Relaxed structures from a DFT study of interstitial H in amorphous In-Sn-Zn oxide (In:Sn:Zn = 3:1:2)

They can include metastable forms and reference structures, such as a clean host or a free molecule. Learned potentials proposed many of the starting structures, and made any amorphous part.

A periodic cell (HIn30O85Sn10Zn20, charge +1), relaxed in r2SCAN:
146
Lattice="12.2777 0 0 0 12.2777 0 0 0 12.2777" pbc="T T T"
O 0.745 1.756 0.02
In 11.837 10.227 0.037
O 4.163 12.134 0.064
Zn 2.478 6.042 0.194
O 4.422 6.425 0.201
O 10.636 2.624 0.255
Zn 5.695 7.895 0.327
O 8.849 4.556 0.416
O 7.872 1.484 0.537
Zn 5.391 4.801 0.454
O 2.281 4.217 0.6
O 4.397 9.415 0.584
O 11.075 12.087 0.732
O 1.691 10.592 0.785
O 4.734 3.085 1.018
O 1.644 7.5 1.193
O 9.701 7.022 1.298
Zn 7.552 11.987 1.295
O 11.885 5.018 1.448
Sn 11.838 7.101 1.42
O 6.954 8.687 1.492
In 9.03 8.964 1.616
O 2.505 1.151 1.697
In 9.131 2.569 1.816
O 11.531 9.103 1.841
In 0.292 1.563 2.146
O 6.384 5.059 2.116
In 8.436 5.699 2.226
O 8.816 10.921 2.346
In 2.947 3.472 2.423
Zn 4.205 0.525 2.493
Zn 5.949 3.05 2.543
O 6.033 11.99 2.506
In 5.473 9.849 2.623
Zn 10.588 11.729 2.662
Zn 2.739 7.413 2.872
In 1.832 10.56 2.922
O 10.515 1.464 3.089
O 0.379 12.003 3.081
O 9.627 4.188 3.192
O 3.364 5.483 3.182
O 7.514 2.343 3.301
O 0.999 3.116 3.392
Zn 5.435 6.186 3.405
O 11.87 6.76 3.426
O 4.564 8.025 3.365
O 4.34 2.348 3.541
O 3.739 11.122 3.461
In 11.666 4.66 3.554
O 9.386 8.433 3.745
O 1.547 8.719 3.882
In 11.506 8.728 4.101
Zn 6.756 0.615 4.179
O 7.664 5.91 4.21
O 6.628 9.635 4.462
O 10.813 10.722 4.501
Zn 7.815 3.902 4.586
In 8.643 10.308 4.599
Zn 0.029 11.882 5.046
Zn 3.181 5.778 5.089
O 8.336 12.263 5.068
In 9.828 1.387 5.187
In 8.646 7.28 5.359
O 1.573 10.884 5.428
O 5.104 6.411 5.472
In 5.34 8.462 5.522
O 5.426 0.611 5.631
O 6.029 3.908 5.556
O 12.219 4.572 5.553
In 3.543 11.76 5.551
In 4.453 2.565 5.67
In 1.144 2.87 5.701
O 11.87 1.306 5.869
O 2.644 1.393 5.925
O 8.604 2.837 5.963
Sn 1.812 8.941 6.023
O 2.964 4.136 6.069
H 10.361 5.313 6.124
O 3.774 9.661 6.068
O 2.097 6.935 6.152
O 12.064 8.472 6.196
O 10.32 6.277 6.295
O 8.917 9.088 6.379
Zn 0.184 6.363 6.475
Sn 6.108 5.36 6.901
O 7.644 6.617 7.175
O 9.71 0.924 7.493
Zn 5.728 0.488 7.657
O 5.397 8.39 7.695
In 10.516 9.18 7.662
O 4.006 11.816 7.717
O 10.024 4.07 7.823
O 4.564 2.266 7.893
In 11.708 0.615 7.97
Sn 8.552 2.635 7.973
O 1.289 3.007 7.969
In 2.509 4.859 8.025
O 2.137 9.201 8.042
O 1.327 12.213 8.234
In 2.742 1.329 8.278
O 7.035 4.068 8.263
O 4.612 5.478 8.295
In 9.467 6.08 8.344
Sn 4.087 9.881 8.324
Zn 8.753 11.739 8.342
O 0.634 5.763 8.404
O 11.37 10.835 8.435
O 7.366 0.871 8.572
In 11.79 3.907 8.904
O 10.84 7.606 8.988
In 7.015 8.584 9.041
O 8.664 9.941 9.017
In 1.028 10.474 9.336
O 5.813 10.505 9.259
In 5.276 3.449 9.43
O 11.565 1.899 9.627
O 3.226 4.194 10.014
O 8.282 6.939 9.955
Zn 0.477 7.092 9.992
O 8.509 2.799 10.054
O 10.119 4.99 10.23
In 4.477 6.422 10.267
O 3.195 10.244 10.259
O 9.495 0.149 10.535
O 2.798 1.505 10.632
O 5.823 1.816 10.608
O 5.664 8.11 10.612
In 8.055 4.803 10.728
O 2.464 7.029 10.683
Sn 7.682 1.126 10.819
O 0.308 4.245 10.834
Zn 9.986 7.672 10.838
O 0.571 9.028 10.847
O 5.991 4.866 10.853
Zn 8.802 10.588 10.891
O 0.489 11.81 10.986
Sn 1.914 3.204 11.241
In 5.175 10.621 11.25
Sn 11.209 1.021 11.381
O 7.148 11.459 11.614
O 11.564 6.708 11.692
In 2.525 8.886 11.863
O 9.852 9.357 11.871
Sn 10.919 4.616 12.029
Sn 2.156 0.139 12.149
Zn 4.754 1.638 12.12

A periodic cell (HIn30O85Sn10Zn20, charge +1), relaxed in HSE06:
146
Lattice="12.2777 0 0 0 12.2777 0 0 0 12.2777" pbc="T T T"
O 0.727 1.759 0.046
In 11.83 10.221 0.031
O 4.133 12.151 0.056
O 10.615 2.628 0.236
Zn 2.5 6.053 0.217
O 4.442 6.409 0.201
Zn 5.69 7.918 0.291
O 8.856 4.581 0.4
Zn 5.418 4.79 0.456
O 4.39 9.425 0.546
O 7.895 1.482 0.552
O 2.288 4.218 0.608
O 11.07 12.071 0.717
O 1.689 10.597 0.779
O 4.736 3.082 1.025
O 1.635 7.504 1.187
O 9.697 7.021 1.329
Zn 7.543 11.979 1.295
O 11.889 5.031 1.428
Sn 11.83 7.104 1.406
O 6.941 8.722 1.469
In 9.017 8.951 1.616
O 2.496 1.146 1.697
In 9.155 2.545 1.831
O 11.527 9.092 1.819
O 6.395 5.076 2.132
In 0.312 1.557 2.171
In 8.462 5.666 2.241
O 8.815 10.901 2.337
In 2.951 3.489 2.429
Zn 4.201 0.532 2.499
O 6.027 11.98 2.512
Zn 5.948 3.06 2.551
In 5.485 9.848 2.628
Zn 10.585 11.718 2.651
Zn 2.703 7.432 2.888
In 1.843 10.577 2.9
O 10.528 1.445 3.098
O 9.68 4.162 3.147
O 0.392 12 3.078
O 3.349 5.495 3.199
O 7.519 2.351 3.302
O 1.009 3.119 3.386
Zn 5.382 6.199 3.368
O 11.887 6.764 3.405
O 4.547 8.045 3.357
O 4.328 2.368 3.545
In 11.69 4.67 3.532
O 3.731 11.133 3.468
O 9.392 8.427 3.751
O 1.53 8.767 3.873
In 11.511 8.725 4.084
Zn 6.763 0.611 4.187
O 7.749 5.867 4.228
O 6.634 9.62 4.458
O 10.817 10.71 4.478
Zn 7.804 3.883 4.615
In 8.651 10.289 4.593
Zn 0.026 11.869 5.037
Zn 3.208 5.779 5.125
O 8.353 12.244 5.051
In 9.83 1.37 5.199
In 8.677 7.263 5.365
O 12.222 4.566 5.529
O 5.133 6.425 5.465
In 5.333 8.474 5.517
O 1.579 10.904 5.462
O 5.408 0.628 5.624
O 6.005 3.91 5.571
In 3.538 11.763 5.555
In 4.436 2.572 5.67
In 1.127 2.868 5.713
O 11.861 1.289 5.884
O 2.637 1.403 5.929
O 8.614 2.813 5.975
Sn 1.807 8.966 6.016
O 2.95 4.137 6.092
H 10.401 5.316 6.127
O 2.088 6.976 6.1
O 3.771 9.665 6.057
O 12.069 8.491 6.177
O 10.344 6.271 6.314
O 8.943 9.075 6.371
Zn 0.214 6.358 6.473
Sn 6.11 5.362 6.902
O 7.657 6.589 7.161
O 9.707 0.919 7.511
Zn 5.715 0.515 7.647
In 10.534 9.172 7.648
O 5.415 8.434 7.675
O 4.008 11.812 7.713
O 10.021 4.06 7.842
O 4.535 2.273 7.906
In 11.695 0.602 7.988
Sn 8.551 2.629 7.978
O 1.275 2.993 7.973
O 2.145 9.224 8.029
In 2.516 4.805 8.059
O 7.025 4.048 8.238
In 2.732 1.325 8.263
O 4.614 5.471 8.293
In 9.473 6.072 8.34
Sn 4.085 9.885 8.322
Zn 8.72 11.744 8.348
O 1.315 12.233 8.278
O 0.659 5.737 8.405
O 11.389 10.817 8.422
O 7.356 0.888 8.564
In 11.783 3.894 8.918
O 10.839 7.602 8.968
In 7.003 8.59 9.049
O 8.638 9.945 9.021
In 1.037 10.477 9.341
O 5.784 10.486 9.291
In 5.302 3.44 9.422
O 11.556 1.887 9.638
O 8.29 6.924 9.935
O 8.482 2.808 10.048
O 3.23 4.181 10.03
Zn 0.487 7.076 10.001
O 10.127 4.981 10.231
O 3.185 10.237 10.245
In 4.474 6.389 10.277
O 9.485 0.167 10.552
O 5.834 1.821 10.612
O 5.671 8.049 10.579
O 2.786 1.524 10.673
In 8.066 4.813 10.728
O 2.476 7.03 10.694
Sn 7.687 1.143 10.843
O 0.301 4.229 10.84
O 6.007 4.847 10.847
Zn 9.988 7.683 10.816
O 0.574 9.039 10.846
Zn 8.792 10.601 10.895
O 0.491 11.816 10.998
Sn 1.904 3.212 11.263
In 5.148 10.667 11.253
Sn 11.207 1.024 11.394
O 7.133 11.485 11.607
O 11.549 6.709 11.689
In 2.521 8.892 11.849
O 9.84 9.357 11.868
Sn 10.909 4.615 12.03
Zn 4.702 1.663 12.08
Sn 2.132 0.147 12.163

A periodic cell (HIn30O85Sn10Zn20, charge +1), relaxed in r2SCAN:
146
Lattice="12.2777 0 0 0 12.2777 0 0 0 12.2777" pbc="T T T"
O 0.749 1.722 0.015
In 11.85 10.213 0.047
O 4.171 12.122 0.007
Zn 2.497 6.017 0.179
O 4.442 6.418 0.194
O 10.666 2.609 0.278
Zn 5.729 7.892 0.29
O 7.878 1.487 0.516
O 8.881 4.56 0.454
Zn 5.427 4.805 0.464
O 4.426 9.407 0.547
O 2.272 4.2 0.614
O 11.049 12.057 0.718
O 1.716 10.59 0.767
O 4.76 3.1 1.049
O 1.683 7.479 1.193
Zn 7.566 11.993 1.275
O 9.753 7.021 1.377
O 11.889 4.997 1.516
Sn 11.888 7.079 1.471
O 6.968 8.655 1.492
In 9.04 8.959 1.631
O 2.542 1.166 1.663
In 9.11 2.601 1.807
O 11.566 9.083 1.853
In 0.279 1.614 2.123
O 6.407 5.09 2.135
In 8.445 5.73 2.27
O 8.796 10.916 2.332
In 2.947 3.484 2.439
Zn 4.216 0.566 2.505
O 6.035 12.04 2.47
Zn 5.934 3.114 2.614
In 5.491 9.878 2.58
Zn 10.553 11.778 2.635
Zn 2.819 7.455 2.822
In 1.852 10.636 2.895
O 0.38 12.053 3.03
O 10.509 1.508 3.079
O 9.598 4.209 3.24
O 3.384 5.497 3.176
O 7.515 2.383 3.304
O 4.613 8.039 3.35
O 1.008 3.118 3.411
Zn 5.492 6.227 3.428
O 3.776 11.141 3.431
O 11.986 6.767 3.506
O 4.331 2.371 3.58
In 11.63 4.653 3.611
O 9.383 8.447 3.775
O 1.591 8.787 3.831
In 11.484 8.786 4.071
Zn 6.761 0.649 4.155
O 7.658 5.972 4.266
O 6.591 9.729 4.436
O 10.788 10.79 4.43
Zn 7.847 3.94 4.617
In 8.625 10.338 4.597
H 1.268 6.908 4.862
O 8.336 0.022 5.023
Zn 0.007 11.918 4.989
Zn 3.279 5.679 5.093
In 9.827 1.406 5.187
O 1.613 11.003 5.334
In 8.689 7.311 5.446
O 6 3.965 5.527
O 5.057 6.451 5.513
In 5.369 8.5 5.495
In 3.598 11.785 5.516
O 5.456 0.627 5.641
O 12.201 4.505 5.577
In 4.476 2.567 5.717
In 1.144 2.831 5.715
O 1.791 6.915 5.695
O 11.859 1.3 5.884
O 2.669 1.4 5.942
O 8.557 2.808 5.976
Sn 1.776 9.085 5.957
O 3.751 9.653 6.017
O 2.954 4.135 6.126
O 12.088 8.727 6.118
O 8.813 9.209 6.405
Zn 12.191 6.166 6.606
O 10.348 6.757 6.567
Sn 6.101 5.376 6.923
O 7.596 6.661 7.244
O 9.693 0.881 7.484
In 10.515 9.029 7.607
Zn 5.731 0.45 7.686
O 5.372 8.389 7.659
O 4.004 11.785 7.687
O 10.028 4.046 7.834
O 4.544 2.24 7.927
In 11.678 0.523 7.969
Sn 8.556 2.613 7.976
O 1.285 2.936 8.001
O 2.13 9.126 7.979
In 2.528 4.709 8.123
O 7.013 4.032 8.238
O 1.308 12.118 8.187
In 2.723 1.25 8.289
O 4.592 5.465 8.303
Sn 4.074 9.855 8.308
Zn 8.756 11.656 8.309
O 0.691 5.71 8.391
In 9.517 6.062 8.361
O 11.319 10.742 8.422
O 7.374 0.828 8.587
In 11.774 3.84 8.934
In 7.029 8.529 8.981
O 8.65 9.881 9.049
O 10.942 7.61 9.113
O 5.807 10.49 9.222
In 0.978 10.398 9.316
In 5.32 3.396 9.46
O 11.55 1.838 9.615
O 8.334 6.89 9.978
Zn 0.481 7.073 10.006
O 8.488 2.785 10.051
O 3.28 4.151 10.078
O 3.186 10.198 10.214
O 10.167 4.931 10.255
In 4.496 6.39 10.268
O 9.498 0.117 10.534
O 2.742 1.457 10.574
O 5.816 1.758 10.638
O 5.693 8.075 10.572
O 2.473 6.999 10.674
Sn 7.69 1.088 10.799
O 0.342 4.208 10.84
In 8.097 4.793 10.756
O 6.027 4.839 10.864
Zn 10.02 7.667 10.872
O 0.597 9.005 10.881
Zn 8.811 10.549 10.891
O 0.479 11.778 10.971
In 5.187 10.618 11.205
Sn 1.939 3.159 11.264
Sn 11.203 0.989 11.38
O 7.155 11.434 11.61
O 11.596 6.669 11.751
In 2.546 8.868 11.852
O 9.865 9.34 11.903
Sn 2.167 0.123 12.121
Sn 10.965 4.606 12.061
Zn 4.863 1.599 12.237

A periodic cell (HIn30O85Sn10Zn20, charge +1), relaxed in HSE06:
146
Lattice="12.2777 0 0 0 12.2777 0 0 0 12.2777" pbc="T T T"
O 0.736 1.727 0.041
In 11.847 10.209 0.048
Zn 2.511 6.025 0.188
O 4.457 6.404 0.189
O 10.648 2.615 0.257
Zn 5.716 7.914 0.261
O 8.888 4.579 0.442
O 7.903 1.487 0.526
Zn 5.449 4.795 0.463
O 4.411 9.418 0.512
O 2.287 4.198 0.614
O 11.052 12.046 0.709
O 1.715 10.595 0.769
O 4.763 3.095 1.055
O 1.674 7.481 1.186
Zn 7.557 11.99 1.274
O 9.746 7.022 1.408
O 11.894 5.008 1.496
Sn 11.879 7.081 1.46
O 6.952 8.702 1.465
In 9.023 8.949 1.633
O 2.538 1.162 1.663
In 9.134 2.582 1.817
O 11.57 9.071 1.839
In 0.306 1.599 2.149
O 6.419 5.102 2.145
In 8.468 5.699 2.285
O 8.794 10.902 2.324
In 2.954 3.495 2.44
Zn 4.211 0.571 2.521
O 6.031 12.03 2.479
Zn 5.939 3.117 2.617
In 5.506 9.879 2.593
Zn 10.549 11.77 2.627
Zn 2.799 7.469 2.824
In 1.865 10.637 2.886
O 0.399 12.042 3.029
O 10.526 1.492 3.085
O 9.645 4.184 3.202
O 3.38 5.502 3.192
O 7.524 2.389 3.304
O 4.605 8.054 3.339
O 1.021 3.118 3.4
Zn 5.443 6.225 3.4
O 3.772 11.146 3.442
O 11.993 6.767 3.486
O 4.324 2.386 3.581
In 11.654 4.656 3.585
O 9.387 8.445 3.781
O 1.586 8.809 3.833
In 11.484 8.782 4.053
Zn 6.771 0.647 4.164
O 7.732 5.934 4.281
O 6.604 9.703 4.44
O 10.792 10.778 4.407
Zn 7.847 3.925 4.637
In 8.636 10.321 4.598
H 1.26 6.934 4.863
O 8.354 0.004 5.012
Zn 0.007 11.901 4.981
Zn 3.276 5.69 5.117
In 9.832 1.39 5.195
O 1.62 11.012 5.355
O 5.984 3.963 5.54
O 12.206 4.484 5.547
O 5.073 6.457 5.506
In 8.717 7.296 5.451
In 5.359 8.504 5.494
In 3.592 11.785 5.525
O 5.439 0.641 5.636
In 4.46 2.574 5.716
In 1.133 2.82 5.727
O 1.785 6.934 5.689
O 11.852 1.279 5.894
O 2.667 1.406 5.945
O 8.578 2.792 5.985
Sn 1.772 9.1 5.954
O 3.744 9.65 6.005
O 2.942 4.136 6.138
O 12.091 8.75 6.091
O 8.852 9.193 6.4
Zn 12.197 6.12 6.606
O 10.366 6.745 6.577
Sn 6.102 5.375 6.92
O 7.6 6.639 7.226
O 9.692 0.882 7.504
O 5.386 8.431 7.645
In 10.546 9.023 7.591
Zn 5.719 0.481 7.676
O 4.005 11.781 7.685
O 4.52 2.245 7.936
O 10.025 4.042 7.857
In 11.668 0.512 7.986
Sn 8.556 2.612 7.979
O 1.275 2.928 8.002
O 2.133 9.152 7.966
In 2.528 4.683 8.135
O 7.002 4.013 8.212
O 1.3 12.138 8.221
In 2.715 1.253 8.289
O 4.595 5.459 8.3
Sn 4.07 9.86 8.31
Zn 8.728 11.665 8.318
O 0.697 5.68 8.394
In 9.524 6.062 8.359
O 11.34 10.729 8.415
O 7.366 0.845 8.584
In 11.767 3.824 8.952
In 7.014 8.54 8.992
O 10.946 7.614 9.102
O 8.618 9.892 9.059
In 0.989 10.408 9.324
O 5.777 10.474 9.255
In 5.336 3.397 9.447
O 11.549 1.825 9.628
O 8.47 2.796 10.043
O 8.342 6.877 9.959
Zn 0.478 7.068 10.011
O 3.276 4.144 10.08
O 3.172 10.194 10.199
O 10.174 4.927 10.259
In 4.492 6.364 10.274
O 5.7 8.019 10.545
O 9.492 0.136 10.555
O 2.726 1.474 10.603
O 5.831 1.777 10.637
O 2.482 7.004 10.679
Sn 7.697 1.108 10.817
O 0.334 4.194 10.85
In 8.108 4.8 10.755
O 6.041 4.825 10.855
Zn 10.018 7.68 10.857
O 0.597 9.019 10.883
Zn 8.799 10.564 10.9
O 0.483 11.786 10.986
In 5.162 10.658 11.211
Sn 1.929 3.167 11.278
Sn 11.203 0.993 11.395
O 7.137 11.465 11.603
O 11.578 6.671 11.754
In 2.539 8.874 11.838
O 9.854 9.344 11.907
Sn 2.144 0.131 12.136
Sn 10.954 4.606 12.062
Zn 4.816 1.624 12.193
O 4.141 12.14 12.27

A periodic cell (HIn30O85Sn10Zn20, charge -1), relaxed in r2SCAN:
146
Lattice="12.2777 0 0 0 12.2777 0 0 0 12.2777" pbc="T T T"
O 0.738 1.728 0.029
O 4.191 12.124 0.034
In 11.855 10.189 0.063
O 10.584 2.603 0.176
Zn 2.469 6.016 0.179
O 4.414 6.423 0.203
O 8.803 4.582 0.369
Zn 5.701 7.877 0.355
O 7.833 1.475 0.498
Zn 5.404 4.811 0.474
O 2.294 4.188 0.577
O 4.408 9.399 0.586
O 11.057 12.034 0.703
O 1.717 10.578 0.803
O 4.757 3.088 1.029
O 1.636 7.452 1.199
O 9.677 7.012 1.301
Zn 7.556 11.986 1.284
O 11.834 4.944 1.5
Sn 11.821 7.026 1.462
O 6.964 8.682 1.499
In 9.044 8.956 1.641
O 2.549 1.151 1.67
In 9.093 2.579 1.755
O 11.551 9.043 1.846
In 0.285 1.558 2.14
O 6.308 5.106 2.189
In 8.363 5.737 2.229
O 8.811 10.913 2.319
In 2.929 3.427 2.406
Zn 4.241 0.533 2.498
O 6.058 12.009 2.512
Zn 5.932 3.094 2.598
In 5.496 9.859 2.633
Zn 10.567 11.743 2.656
Zn 2.781 7.426 2.844
O 10.523 1.458 2.955
In 1.852 10.55 2.951
O 9.521 4.2 3.083
O 0.401 11.996 3.054
O 3.269 5.456 3.203
O 7.51 2.363 3.279
O 1.027 3.058 3.4
O 4.572 8.036 3.351
O 3.769 11.125 3.442
O 11.783 6.709 3.459
O 4.336 2.344 3.552
Zn 5.285 6.096 3.552
In 11.55 4.583 3.678
O 9.374 8.457 3.768
O 1.57 8.679 3.874
In 11.513 8.699 4.103
Zn 6.848 0.661 4.199
O 7.761 5.919 4.273
O 10.849 10.692 4.436
O 6.616 9.735 4.481
Zn 7.871 3.929 4.602
In 8.665 10.35 4.609
O 8.524 0.078 4.924
H 10.906 3.262 4.949
Zn 2.479 5.594 4.957
Zn 0.036 11.822 5.028
In 9.942 1.594 5.138
O 0.541 4.858 5.375
In 8.737 7.286 5.432
O 1.643 10.883 5.356
O 6.032 3.958 5.508
O 5.146 6.457 5.491
In 5.391 8.466 5.519
In 3.607 11.766 5.535
O 5.49 0.616 5.631
In 4.502 2.579 5.682
In 1.155 2.836 5.692
O 11.967 1.21 5.908
O 2.695 1.383 5.928
O 8.406 2.717 5.989
Sn 1.874 8.942 6.012
O 3.052 4.112 6.099
O 3.825 9.674 6.064
O 12.14 8.617 6.172
O 2.118 6.955 6.261
O 8.87 9.195 6.401
O 10.402 6.645 6.498
Zn 0.086 6.429 6.551
Sn 6.11 5.39 6.886
O 7.643 6.647 7.227
O 9.734 0.915 7.501
In 10.542 9.063 7.619
Zn 5.751 0.478 7.675
O 5.397 8.383 7.712
O 4.03 11.814 7.71
O 10.052 4.003 7.775
O 4.594 2.237 7.901
O 1.281 3.002 7.931
In 11.721 0.554 7.966
Sn 8.551 2.608 7.967
In 2.512 4.912 7.973
O 2.17 9.225 8.036
In 2.744 1.325 8.246
O 7.029 4.075 8.269
O 4.628 5.486 8.316
In 9.555 6.053 8.305
Sn 4.109 9.884 8.328
Zn 8.831 11.688 8.34
O 1.351 12.177 8.255
O 0.624 5.735 8.436
O 11.362 10.771 8.418
O 7.392 0.807 8.594
In 11.79 3.865 8.912
In 7.05 8.533 9.01
O 10.913 7.633 9.101
O 8.673 9.9 9.05
In 1.018 10.435 9.34
O 5.829 10.495 9.259
In 5.261 3.46 9.424
O 11.62 1.849 9.628
O 8.326 6.9 9.94
O 8.506 2.777 10.037
O 3.204 4.17 9.981
Zn 0.458 7.073 10.009
O 10.146 4.944 10.196
In 4.495 6.432 10.267
O 3.214 10.214 10.271
O 9.501 0.122 10.523
O 2.783 1.478 10.615
O 5.819 1.817 10.597
O 5.714 8.097 10.628
In 8.054 4.798 10.664
O 2.473 7.017 10.68
Sn 7.675 1.095 10.78
O 0.301 4.215 10.849
O 5.984 4.862 10.869
Zn 9.983 7.66 10.866
O 0.596 9.006 10.88
Zn 8.811 10.559 10.902
O 0.512 11.774 10.994
Sn 1.911 3.177 11.218
In 5.195 10.585 11.245
Sn 11.215 0.984 11.373
O 7.156 11.436 11.611
O 11.56 6.66 11.731
In 2.537 8.867 11.878
O 9.861 9.34 11.895
Sn 10.898 4.598 12.033
Sn 2.179 0.12 12.144
Zn 4.815 1.625 12.155

A periodic cell (HIn30O85Sn10Zn20, charge -1), relaxed in HSE06:
146
Lattice="12.2777 0 0 0 12.2777 0 0 0 12.2777" pbc="T T T"
O 0.716 1.73 0.057
In 11.846 10.181 0.06
O 4.156 12.134 0.058
O 10.567 2.611 0.158
Zn 2.488 6.025 0.198
O 4.432 6.405 0.2
Zn 5.692 7.898 0.325
O 8.813 4.608 0.35
O 7.864 1.473 0.509
Zn 5.424 4.795 0.475
O 4.391 9.403 0.549
O 2.294 4.19 0.585
O 11.044 12.013 0.684
O 1.709 10.578 0.808
O 4.749 3.075 1.022
O 1.627 7.456 1.193
O 9.671 7.012 1.336
Zn 7.548 11.98 1.283
O 11.837 4.957 1.479
Sn 11.812 7.028 1.452
O 6.949 8.726 1.475
In 9.028 8.945 1.645
O 2.532 1.153 1.681
In 9.119 2.551 1.766
O 11.545 9.031 1.829
In 0.3 1.555 2.167
O 6.326 5.107 2.198
In 8.391 5.697 2.24
O 8.81 10.897 2.314
In 2.936 3.434 2.405
Zn 4.243 0.532 2.481
O 6.059 11.998 2.521
Zn 5.936 3.083 2.579
In 5.512 9.859 2.647
Zn 10.567 11.729 2.644
Zn 2.764 7.444 2.848
In 1.862 10.564 2.944
O 10.541 1.44 2.953
O 9.573 4.17 3.046
O 0.413 11.993 3.052
O 3.257 5.463 3.213
O 7.517 2.369 3.279
O 4.568 8.051 3.341
O 1.039 3.061 3.397
O 11.8 6.709 3.442
O 3.768 11.131 3.443
O 4.333 2.359 3.546
Zn 5.26 6.106 3.533
In 11.57 4.585 3.654
O 9.377 8.453 3.777
O 1.562 8.715 3.864
In 11.515 8.694 4.085
Zn 6.861 0.658 4.205
O 7.843 5.879 4.28
O 10.855 10.679 4.413
O 6.629 9.723 4.485
Zn 7.855 3.909 4.623
In 8.68 10.337 4.612
O 8.543 0.065 4.918
H 10.934 3.231 4.934
Zn 2.461 5.579 4.972
Zn 0.034 11.807 5.021
In 9.948 1.586 5.146
O 0.531 4.837 5.366
In 8.764 7.271 5.438
O 1.655 10.898 5.37
O 6.016 3.956 5.532
O 5.206 6.474 5.48
In 5.389 8.479 5.521
In 3.612 11.764 5.529
O 5.476 0.634 5.624
In 4.486 2.587 5.67
In 1.13 2.826 5.696
O 11.961 1.189 5.928
O 2.69 1.387 5.923
O 8.423 2.703 6.002
Sn 1.868 8.964 6.003
O 3.036 4.106 6.119
O 12.139 8.642 6.149
O 3.82 9.674 6.051
O 2.094 6.988 6.22
O 8.904 9.182 6.397
O 10.421 6.643 6.51
Zn 0.103 6.42 6.553
Sn 6.114 5.391 6.89
O 7.66 6.617 7.21
O 9.736 0.92 7.528
In 10.57 9.063 7.605
Zn 5.744 0.509 7.661
O 5.42 8.431 7.698
O 4.037 11.809 7.698
O 10.047 4.001 7.799
O 4.568 2.245 7.905
O 1.266 2.983 7.93
In 11.714 0.547 7.987
Sn 8.552 2.607 7.975
In 2.516 4.853 8.006
O 2.175 9.255 8.02
In 2.738 1.323 8.203
O 7.021 4.06 8.251
O 4.628 5.48 8.314
In 9.562 6.054 8.301
Sn 4.107 9.891 8.329
O 1.346 12.207 8.31
O 0.647 5.706 8.438
O 11.389 10.761 8.411
Zn 8.807 11.702 8.361
O 7.384 0.827 8.594
In 11.782 3.853 8.924
In 7.038 8.548 9.029
O 10.923 7.637 9.085
O 8.645 9.912 9.063
O 5.795 10.483 9.299
In 5.282 3.459 9.412
In 1.032 10.444 9.351
O 11.613 1.84 9.643
O 8.335 6.895 9.917
O 8.483 2.789 10.033
O 3.202 4.151 9.99
Zn 0.461 7.063 10.013
O 10.152 4.944 10.197
In 4.492 6.404 10.276
O 3.201 10.212 10.259
O 9.488 0.141 10.538
O 5.828 1.827 10.59
O 5.72 8.039 10.601
O 2.8 1.503 10.7
In 8.063 4.811 10.661
O 2.483 7.018 10.688
Sn 7.675 1.115 10.801
Zn 9.986 7.673 10.845
O 0.291 4.201 10.854
O 5.998 4.847 10.86
O 0.597 9.018 10.881
Zn 8.797 10.575 10.916
O 0.516 11.782 11.011
Sn 1.896 3.184 11.242
In 5.161 10.634 11.258
Sn 11.21 0.987 11.388
O 7.135 11.466 11.606
O 11.543 6.662 11.732
In 2.529 8.872 11.866
O 9.846 9.339 11.897
Sn 10.886 4.6 12.033
Zn 4.705 1.658 12.065
Sn 2.147 0.124 12.177
